Relaxed surfaces of ZnSiAs2 (I-42d)

Miller indices refer to the conventional cell with roughly a = 5.6 Å, c = 10.9 Å. A slab's termination, or an adsorbate's site, needn't be the most stable one. Unless it was free, the lattice is the bulk crystal's, which may come from another functional.

A (110) slab with H added as an adsorbate (As8HSi4Zn4), relaxed in RPBE with the first 8 atoms held:
17
Lattice="6.8844 0 0 -2.1193 6.5501 0 0 0 20.133" pbc="T T F"
As 2.523 5.808 5.356
As -0.066 2.369 5.692
Zn 2.173 3.501 6.191
Si 6.576 0.059 6.29
Zn 1.566 6.49 7.639
Si -0.972 3.193 7.751
As -0.858 5.621 7.768
As 3.621 2.435 7.889
As 0.184 2.424 9.741
As 2.549 5.613 9.787
Si 2.504 3.191 9.912
Zn -1.949 6.427 9.987
Zn 5.552 3.404 11.488
Si 1.373 6.49 11.697
As 3.341 2.361 11.993
As -0.854 5.769 12.075
H 2.21 6.103 12.886

A (110) slab with H added as an adsorbate (As8HSi4Zn4, net moment 1 μB), relaxed in RPBE with the first 8 atoms held:
17
Lattice="6.8844 0 0 -2.1193 6.5501 0 0 0 20.133" pbc="T T F"
As 2.523 5.808 5.356
As -0.066 2.369 5.692
Zn 2.173 3.501 6.191
Si 6.576 0.059 6.29
Zn 1.566 6.49 7.639
Si -0.972 3.193 7.751
As -0.858 5.621 7.768
As 3.621 2.435 7.889
As 0.203 2.423 9.734
As 2.565 5.616 9.79
Si 2.513 3.199 9.911
Zn -1.949 6.435 9.963
Zn 5.554 3.306 11.497
Si 1.412 6.508 11.707
As 3.331 2.361 12.006
As -0.784 5.664 11.986
H 2.233 6.123 12.905

A (110) slab with H added as an adsorbate (As8HSi4Zn4, net moment 1 μB), relaxed in RPBE with the first 8 atoms held:
17
Lattice="6.8844 0 0 -2.1193 6.5501 0 0 0 20.133" pbc="T T F"
As 2.523 5.808 5.356
As -0.066 2.369 5.692
Zn 2.173 3.501 6.191
Si 6.576 0.059 6.29
Zn 1.566 6.49 7.639
Si -0.972 3.193 7.751
As -0.858 5.621 7.768
As 3.621 2.435 7.889
As 0.19 2.43 9.746
As 2.533 5.623 9.836
Si 2.496 3.195 9.91
Zn -1.996 6.486 9.87
Zn 5.563 3.292 11.507
Si 3.591 0.006 11.776
As -0.728 5.656 11.878
As 3.338 2.394 12.038
H -1.325 6.371 13.088

A (110) slab with H added as an adsorbate (As8HSi4Zn4, net moment 1 μB), relaxed in RPBE with the first 8 atoms held:
17
Lattice="6.8844 0 0 -2.1193 6.5501 0 0 0 20.133" pbc="T T F"
As 2.523 5.808 5.356
As -0.066 2.369 5.692
Zn 2.173 3.501 6.191
Si 6.576 0.059 6.29
Zn 1.566 6.49 7.639
Si -0.972 3.193 7.751
As -0.858 5.621 7.768
As 3.621 2.435 7.889
As 0.223 2.381 9.71
As 2.533 5.667 9.828
Si 2.488 3.25 9.886
Zn -1.925 6.35 9.995
Zn 5.496 3.306 11.271
Si 3.525 0.082 11.742
As 3.322 2.481 12.005
As -0.854 6.087 12.303
H -0.551 4.54 12.493
